Relaxed surfaces of Ni5WCu3 (Amm2)

Miller indices refer to the conventional cell with roughly a = 3.6 Å, b = 3.6 Å, c = 32.1 Å. A slab's termination, or an adsorbate's site, needn't be the most stable one. Unless it was free, the lattice is the bulk crystal's, which may come from another functional.

A (001) slab (6 Cu, 10 Ni and 2 W atoms), relaxed in RPBE with the first 10 atoms held:
18
Lattice="3.6278 0 0 0 3.6402 0 0 0 29.2956" pbc="T T F"
Ni 1.814 0 10.994
W 0 1.82 11.009
Ni 0 0 12.874
Ni 1.814 1.82 12.874
W 1.814 0 14.73
Ni 0 1.82 14.771
Ni 0 0 16.513
Ni 1.814 1.82 16.509
Ni 1.814 0 18.308
Ni 0 1.82 18.258
Cu 0 1.82 7.404
Cu 1.814 0 7.488
Ni 0 0 9.23
Ni 1.814 1.82 9.23
Cu 0 0 20.086
Cu 1.814 1.82 20.086
Cu 1.814 0 21.898
Cu 0 1.82 21.895

A (001) slab with H added as an adsorbate (12 Cu, 1 H, 20 Ni and 4 W atoms), relaxed in RPBE with the first 28 atoms held:
37
Lattice="3.6278 3.6402 0 -3.6278 3.6402 0 0 0 29.2956" pbc="T T F"
Cu 0 1.82 6.154
Cu -1.814 3.64 6.238
Cu 1.814 3.64 6.238
Cu 0 5.46 6.154
Ni 0 0 7.98
Ni -1.814 1.82 7.98
Ni 1.814 1.82 7.98
Ni 0 3.64 7.98
Ni -1.814 3.64 9.744
Ni 1.814 3.64 9.744
W 0 1.82 9.759
W 0 5.46 9.759
Ni 0 0 11.624
Ni -1.814 1.82 11.624
Ni 1.814 1.82 11.624
Ni 0 3.64 11.624
Ni 0 1.82 13.521
W -1.814 3.64 13.48
W 1.814 3.64 13.48
Ni 0 5.46 13.521
Ni 0 0 15.263
Ni -1.814 1.82 15.259
Ni 1.814 1.82 15.259
Ni 0 3.64 15.263
Ni 0 1.82 17.008
Ni 0 5.46 17.008
Ni -1.814 3.64 17.058
Ni 1.814 3.64 17.058
Cu 0 0 18.77
Cu -1.814 1.82 18.823
Cu 1.814 1.82 18.823
Cu 0 3.64 18.894
Cu 0 1.798 20.671
Cu -1.83 3.64 20.672
Cu 1.83 3.64 20.672
Cu 0 5.482 20.671
H 0 0 21.253

A (001) slab with H added as an adsorbate (12 Cu, 1 H, 20 Ni and 4 W atoms), relaxed in RPBE with the first 28 atoms held:
37
Lattice="3.6278 3.6402 0 -3.6278 3.6402 0 0 0 29.2956" pbc="T T F"
Cu 0 1.82 6.154
Cu -1.814 3.64 6.238
Cu 1.814 3.64 6.238
Cu 0 5.46 6.154
Ni 0 0 7.98
Ni -1.814 1.82 7.98
Ni 1.814 1.82 7.98
Ni 0 3.64 7.98
Ni -1.814 3.64 9.744
Ni 1.814 3.64 9.744
W 0 1.82 9.759
W 0 5.46 9.759
Ni 0 0 11.624
Ni -1.814 1.82 11.624
Ni 1.814 1.82 11.624
Ni 0 3.64 11.624
Ni 0 1.82 13.521
W -1.814 3.64 13.48
W 1.814 3.64 13.48
Ni 0 5.46 13.521
Ni 0 0 15.263
Ni -1.814 1.82 15.259
Ni 1.814 1.82 15.259
Ni 0 3.64 15.263
Ni 0 1.82 17.008
Ni 0 5.46 17.008
Ni -1.814 3.64 17.058
Ni 1.814 3.64 17.058
Cu 0.002 3.647 18.801
Cu 1.808 5.459 18.801
Cu 0.01 0.018 18.851
Cu 1.797 1.812 18.851
Cu 1.818 3.638 20.618
Cu -0.005 5.467 20.617
Cu -0.022 1.844 20.702
Cu -1.811 3.64 20.694
H -0.922 2.755 21.761

A (001) slab with H added as an adsorbate (12 Cu, 1 H, 20 Ni and 4 W atoms), relaxed in RPBE with the first 28 atoms held:
37
Lattice="3.6278 3.6402 0 -3.6278 3.6402 0 0 0 29.2956" pbc="T T F"
Cu -1.814 3.64 6.148
Cu 1.814 3.64 6.148
Cu 0 1.82 6.151
Cu 0 5.46 6.151
Cu 0 0 7.959
Cu -1.814 1.82 7.96
Cu 1.814 1.82 7.96
Cu 0 3.64 7.959
Ni -1.814 3.64 9.738
Ni 1.814 3.64 9.738
Ni 0 1.82 9.788
Ni 0 5.46 9.788
Ni 0 0 11.533
Ni -1.814 1.82 11.537
Ni 1.814 1.82 11.537
Ni 0 3.64 11.533
Ni 0 1.82 13.274
W -1.814 3.64 13.316
W 1.814 3.64 13.316
Ni 0 5.46 13.274
Ni 0 0 15.171
Ni -1.814 1.82 15.171
Ni 1.814 1.82 15.171
Ni 0 3.64 15.171
W 0 1.82 17.036
W 0 5.46 17.036
Ni -1.814 3.64 17.052
Ni 1.814 3.64 17.052
Ni -1.789 1.839 18.819
Ni -3.611 3.624 18.788
Ni -0.019 3.616 18.819
Ni -1.798 5.443 18.788
Cu 1.814 3.639 20.523
Cu -1.775 3.6 20.634
Cu 0.011 5.449 20.631
Cu 0.073 1.746 20.733
H -2.609 4.434 21.767

A (001) slab with H added as an adsorbate (12 Cu, 1 H, 20 Ni and 4 W atoms), relaxed in RPBE with the first 28 atoms held:
37
Lattice="3.6278 3.6402 0 -3.6278 3.6402 0 0 0 29.2956" pbc="T T F"
Cu -1.814 3.64 6.148
Cu 1.814 3.64 6.148
Cu 0 1.82 6.151
Cu 0 5.46 6.151
Cu 0 0 7.959
Cu -1.814 1.82 7.96
Cu 1.814 1.82 7.96
Cu 0 3.64 7.959
Ni -1.814 3.64 9.738
Ni 1.814 3.64 9.738
Ni 0 1.82 9.788
Ni 0 5.46 9.788
Ni 0 0 11.533
Ni -1.814 1.82 11.537
Ni 1.814 1.82 11.537
Ni 0 3.64 11.533
Ni 0 1.82 13.274
W -1.814 3.64 13.316
W 1.814 3.64 13.316
Ni 0 5.46 13.274
Ni 0 0 15.171
Ni -1.814 1.82 15.171
Ni 1.814 1.82 15.171
Ni 0 3.64 15.171
W 0 1.82 17.036
W 0 5.46 17.036
Ni -1.814 3.64 17.052
Ni 1.814 3.64 17.052
Ni -1.814 1.841 18.799
Ni -3.607 3.64 18.798
Ni -0.021 3.64 18.798
Ni -1.814 5.439 18.799
Cu 1.814 3.64 20.508
Cu -1.814 3.64 20.644
Cu 0 1.82 20.671
Cu 0 5.46 20.671
H -1.814 3.64 22.17

A (001) slab with OH added as an adsorbate (12 Cu, 1 H, 20 Ni, 1 O and 4 W atoms), relaxed in RPBE with the first 28 atoms held:
38
Lattice="3.6278 3.6402 0 -3.6278 3.6402 0 0 0 29.2956" pbc="T T F"
Cu -1.814 3.64 6.148
Cu 1.814 3.64 6.148
Cu 0 1.82 6.151
Cu 0 5.46 6.151
Cu 0 0 7.959
Cu -1.814 1.82 7.96
Cu 1.814 1.82 7.96
Cu 0 3.64 7.959
Ni -1.814 3.64 9.738
Ni 1.814 3.64 9.738
Ni 0 1.82 9.788
Ni 0 5.46 9.788
Ni 0 0 11.533
Ni -1.814 1.82 11.537
Ni 1.814 1.82 11.537
Ni 0 3.64 11.533
Ni 0 1.82 13.274
W -1.814 3.64 13.316
W 1.814 3.64 13.316
Ni 0 5.46 13.274
Ni 0 0 15.171
Ni -1.814 1.82 15.171
Ni 1.814 1.82 15.171
Ni 0 3.64 15.171
W 0 1.82 17.036
W 0 5.46 17.036
Ni -1.814 3.64 17.052
Ni 1.814 3.64 17.052
Ni -1.783 1.845 18.807
Ni -3.606 3.635 18.786
Ni -0.024 3.608 18.806
Ni -1.809 5.436 18.792
Cu 1.805 3.641 20.476
Cu 0.017 5.445 20.568
Cu -1.739 3.587 20.673
Cu 0.03 1.799 20.76
O -2.778 4.332 22.209
H -2.221 4.83 22.831

A (001) slab with OH added as an adsorbate (12 Cu, 1 H, 20 Ni, 1 O and 4 W atoms), relaxed in RPBE with the first 28 atoms held:
38
Lattice="3.6278 3.6402 0 -3.6278 3.6402 0 0 0 29.2956" pbc="T T F"
Cu -1.814 3.64 6.148
Cu 1.814 3.64 6.148
Cu 0 1.82 6.151
Cu 0 5.46 6.151
Cu 0 0 7.959
Cu -1.814 1.82 7.96
Cu 1.814 1.82 7.96
Cu 0 3.64 7.959
Ni -1.814 3.64 9.738
Ni 1.814 3.64 9.738
Ni 0 1.82 9.788
Ni 0 5.46 9.788
Ni 0 0 11.533
Ni -1.814 1.82 11.537
Ni 1.814 1.82 11.537
Ni 0 3.64 11.533
Ni 0 1.82 13.274
W -1.814 3.64 13.316
W 1.814 3.64 13.316
Ni 0 5.46 13.274
Ni 0 0 15.171
Ni -1.814 1.82 15.171
Ni 1.814 1.82 15.171
Ni 0 3.64 15.171
W 0 1.82 17.036
W 0 5.46 17.036
Ni -1.814 3.64 17.052
Ni 1.814 3.64 17.052
Ni -1.814 1.835 18.824
Ni -3.616 3.631 18.795
Ni -0.012 3.631 18.795
Ni -1.814 5.454 18.766
Cu 1.814 3.716 20.516
Cu -1.814 3.502 20.614
Cu 0.067 1.804 20.697
Cu -0.067 5.444 20.697
O -1.814 5.099 21.947
H -1.814 4.905 22.901

A (001) slab with OH added as an adsorbate (12 Cu, 1 H, 20 Ni, 1 O and 4 W atoms), relaxed in RPBE with the first 28 atoms held:
38
Lattice="3.6278 3.6402 0 -3.6278 3.6402 0 0 0 29.2956" pbc="T T F"
Cu -1.814 3.64 6.148
Cu 1.814 3.64 6.148
Cu 0 1.82 6.151
Cu 0 5.46 6.151
Cu 0 0 7.959
Cu -1.814 1.82 7.96
Cu 1.814 1.82 7.96
Cu 0 3.64 7.959
Ni -1.814 3.64 9.738
Ni 1.814 3.64 9.738
Ni 0 1.82 9.788
Ni 0 5.46 9.788
Ni 0 0 11.533
Ni -1.814 1.82 11.537
Ni 1.814 1.82 11.537
Ni 0 3.64 11.533
Ni 0 1.82 13.274
W -1.814 3.64 13.316
W 1.814 3.64 13.316
Ni 0 5.46 13.274
Ni 0 0 15.171
Ni -1.814 1.82 15.171
Ni 1.814 1.82 15.171
Ni 0 3.64 15.171
W 0 1.82 17.036
W 0 5.46 17.036
Ni -1.814 3.64 17.052
Ni 1.814 3.64 17.052
Ni 0 0 18.758
Ni -1.814 1.82 18.793
Ni 1.814 1.82 18.793
Ni 0 3.64 18.839
Cu -1.769 3.641 20.576
Cu 1.769 3.641 20.576
Cu 0 1.818 20.673
Cu 0 5.465 20.675
O 0 0.001 21.876
H 0 0.002 22.852
